Relaxed structures: I41/amd ThCl4(001) on Fm-3m RbI(100)

2 cells of ThCl4(001) on 5 of RbI(100), with [110] along [01-3]; the film is strained by −3.8% and −3.8% in the plane and +3.6% along its normal. The learned potential PET-MAD placed the film on the substrate, for up to three pairs of terminations. DFT then relaxed up to 6 Å on each side of the interface, with the rest of the substrate held and the rest of the film rigid, and the same atoms of each slab alone.

The interface (80 Cl, 25 I, 25 Rb and 20 Th atoms), relaxed in r2SCAN+rVV10:
150
Lattice="5.1726 10.3452 0 -10.3452 5.1726 0 0 0 50.4" pbc="T T F"
I -2.587 2.59 7.241
I -7.759 7.763 7.241
I -2.587 7.763 7.241
I 2.586 7.763 7.241
I -2.587 12.936 7.241
Rb 0.001 0.005 7.265
Rb -5.171 5.177 7.265
Rb 0.001 5.177 7.265
Rb -5.171 10.35 7.265
Rb 0.001 10.35 7.265
I -0.005 0.002 10.911
Rb -2.576 2.596 10.903
I -5.178 5.175 10.911
I -0.005 5.175 10.911
Rb -7.748 7.769 10.903
Rb -2.576 7.769 10.903
Rb 2.597 7.769 10.903
I -5.178 10.347 10.911
I -0.005 10.347 10.911
Rb -2.576 12.942 10.903
Rb 0 0 14.568
I -2.586 2.586 14.568
Rb -5.173 5.173 14.568
Rb 0 5.173 14.568
I -7.759 7.759 14.568
I -2.586 7.759 14.568
I 2.586 7.759 14.568
Rb -5.173 10.345 14.568
Rb 0 10.345 14.568
I -2.586 12.931 14.568
I 0.001 10.361 18.139
Rb -2.579 2.617 18.192
Rb -7.758 7.774 18.22
Rb -2.59 7.761 18.195
Rb 2.633 7.778 18.207
Rb -2.63 12.945 18.209
I 0.013 0.056 18.346
I -5.2 5.192 18.254
I 0.032 5.185 18.254
I -5.184 10.32 18.348
Rb 0.005 10.377 21.662
I -2.545 2.627 21.768
I 2.584 7.713 21.776
I -2.621 7.786 21.776
I -2.574 13.045 21.778
Rb -5.063 5.125 21.923
Rb -0.104 5.288 21.921
I -7.755 7.797 22.123
Rb 5.025 10.304 22.218
Rb -5.017 10.456 22.217
Cl -7.077 5.193 24.705
Cl 1.901 5.234 24.705
Cl -2.316 10.329 24.784
Cl 2.323 10.448 24.776
Cl -5.207 2.637 25.026
Cl 0.044 7.799 25.022
Cl 0.074 1.962 25.21
Cl -5.25 8.477 25.214
Th -7.759 7.801 25.31
Th 0.005 10.39 25.872
Cl 3.643 7.549 26.591
Cl -3.65 13.231 26.592
Cl -1.041 5.11 26.68
Cl -4.142 5.33 26.681
Th -6.441 4.001 27.204
Th 1.265 6.43 27.202
Cl -7.673 6.294 27.762
Cl -7.856 9.307 27.763
Cl 0.562 8.897 28.123
Cl -0.573 11.877 28.123
Cl -2.185 2.626 28.546
Cl -3.01 7.809 28.547
Cl 4.451 10.333 28.527
Cl -4.473 10.446 28.527
Th -2.59 5.219 29.108
Th -5.176 12.978 29.075
Cl -5.117 4.584 29.715
Cl -0.062 5.85 29.712
Cl 2.743 6.943 29.725
Cl -2.747 13.837 29.724
Cl -9.193 7.36 30.5
Cl -6.343 8.239 30.505
Cl -1.434 9.946 30.5
Cl 1.416 10.825 30.505
Th -1.302 1.338 31.075
Th -3.888 9.097 31.075
Cl -2.145 3.796 31.643
Cl -3.024 6.646 31.649
Cl -4.732 11.555 31.643
Cl -5.611 14.405 31.649
Cl 1.744 5.09 32.443
Cl -6.927 5.343 32.44
Cl 0.832 7.93 32.44
Cl -0.842 12.849 32.443
Th -7.767 7.801 33.014
Th -0.008 10.387 33.014
Cl 0.119 1.781 33.584
Cl -5.31 8.647 33.584
Cl -2.467 9.54 33.584
Cl 2.449 11.234 33.584
Cl -4.021 4.773 34.378
Cl -1.17 5.653 34.383
Cl -6.607 12.532 34.378
Cl -3.756 13.412 34.383
Th -6.475 3.924 34.953
Th 1.284 6.51 34.953
Cl -7.318 6.382 35.521
Cl 0.441 8.969 35.521
Cl -8.197 9.232 35.527
Cl -0.438 11.819 35.527
Cl -1.754 2.757 36.318
Cl -3.428 7.676 36.321
Cl 4.331 10.263 36.321
Cl -4.341 10.516 36.318
Th -2.594 5.215 36.892
Th -5.181 12.973 36.892
Cl -5.053 4.367 37.462
Cl -0.138 6.061 37.462
Cl 2.705 6.953 37.462
Cl -2.724 13.82 37.462
Cl -9.221 7.418 38.24
Cl -1.462 10.005 38.24
Cl -6.311 8.191 38.251
Cl 1.448 10.778 38.251
Th -1.298 1.34 38.859
Th -3.884 9.099 38.859
Cl -2.316 3.751 39.428
Cl -2.859 6.69 39.426
Cl -4.902 11.51 39.428
Cl -5.445 14.449 39.426
Cl 1.931 5.1 39.937
Cl -7.133 5.335 39.939
Cl 0.626 7.922 39.939
Cl -0.656 12.859 39.937
Th -7.766 7.805 40.763
Th -0.007 10.391 40.763
Cl 0.011 2.115 41.341
Cl -5.202 8.314 41.342
Cl -2.576 9.873 41.341
Cl 2.557 10.9 41.342
Th -6.487 3.919 42.222
Th 1.272 6.505 42.222
Cl -4.245 4.991 42.815
Cl 3.514 7.577 42.815
Cl -0.954 5.422 42.862
Cl -3.54 13.181 42.862
Cl -7.55 6.247 43.158
Cl 0.209 8.833 43.158
Cl -7.98 9.358 43.159
Cl -0.221 11.945 43.159

The strained slab of I41/amd ThCl4(001) alone (80 Cl and 20 Th atoms), relaxed in r2SCAN+rVV10:
100
Lattice="5.1726 10.3452 0 -10.3452 5.1726 0 0 0 32" pbc="T T F"
Cl 2.059 5.127 6.816
Cl -7.229 5.322 6.816
Cl 0.524 7.863 6.812
Cl -2.382 9.933 6.843
Cl -0.517 12.932 6.816
Cl 2.389 10.862 6.94
Cl 0.111 2.133 7.338
Cl -5.281 8.324 7.357
Th -0.011 10.394 7.682
Th -7.759 7.811 7.777
Cl -4.105 5.07 8.64
Cl -1.072 5.375 8.64
Cl 3.649 7.663 8.628
Cl -3.649 13.12 8.629
Th -6.464 3.926 9.193
Th 1.287 6.521 9.191
Cl 0.222 8.861 9.994
Cl -0.265 11.915 10
Cl -7.497 6.262 10.052
Cl -8.038 9.353 10.054
Cl -1.995 2.672 10.559
Cl -3.209 7.767 10.558
Cl -4.582 10.432 10.556
Cl 4.56 10.352 10.556
Th -2.59 5.223 11.12
Th -5.176 12.981 11.118
Cl -5.085 4.516 11.731
Cl -0.096 5.928 11.731
Cl 2.659 7.152 11.723
Cl -2.673 13.651 11.726
Cl -9.197 7.362 12.52
Cl -6.347 8.242 12.525
Cl -1.438 9.949 12.52
Cl 1.412 10.828 12.525
Th -1.306 1.34 13.095
Th -3.892 9.099 13.095
Cl -2.149 3.799 13.664
Cl -3.029 6.649 13.669
Cl -4.736 11.558 13.664
Cl -5.615 14.408 13.669
Cl 1.74 5.093 14.464
Cl -6.931 5.346 14.46
Cl 0.828 7.933 14.46
Cl -0.846 12.852 14.464
Th -7.771 7.804 15.034
Th -0.012 10.39 15.034
Cl 0.115 1.783 15.604
Cl -5.314 8.65 15.605
Cl -2.471 9.542 15.604
Cl 2.445 11.236 15.605
Cl -4.025 4.776 16.398
Cl -1.174 5.655 16.403
Cl -6.611 12.535 16.398
Cl -3.76 13.414 16.403
Th -6.479 3.927 16.973
Th 1.28 6.513 16.973
Cl -7.322 6.385 17.541
Cl 0.437 8.971 17.541
Cl -8.201 9.235 17.547
Cl -0.442 11.821 17.547
Cl -1.758 2.76 18.338
Cl -3.432 7.679 18.341
Cl 4.327 10.265 18.341
Cl -4.345 10.519 18.338
Th -2.598 5.217 18.912
Th -5.185 12.976 18.912
Cl -5.057 4.37 19.482
Cl -0.142 6.064 19.483
Cl 2.701 6.956 19.482
Cl -2.728 13.823 19.483
Cl 1.121 2.248 20.26
Cl -6.315 8.194 20.271
Cl -1.466 10.007 20.26
Cl 1.444 10.78 20.271
Th -1.302 1.343 20.879
Th -3.888 9.102 20.879
Cl -2.32 3.754 21.449
Cl -2.863 6.692 21.446
Cl -4.906 11.513 21.449
Cl -5.449 14.451 21.446
Cl 1.927 5.103 21.957
Cl -7.137 5.338 21.96
Cl 0.622 7.924 21.96
Cl -0.66 12.862 21.957
Th -7.77 7.807 22.783
Th -0.011 10.394 22.783
Cl 0.007 2.117 23.361
Cl -5.206 8.317 23.362
Cl -2.58 9.876 23.361
Cl 2.553 10.903 23.362
Th -6.491 3.921 24.242
Th 1.268 6.508 24.242
Cl -4.249 4.994 24.835
Cl 3.51 7.58 24.835
Cl -0.958 5.425 24.882
Cl -3.544 13.184 24.882
Cl -7.554 6.25 25.178
Cl 0.205 8.836 25.178
Cl -7.984 9.361 25.179
Cl -0.225 11.947 25.179
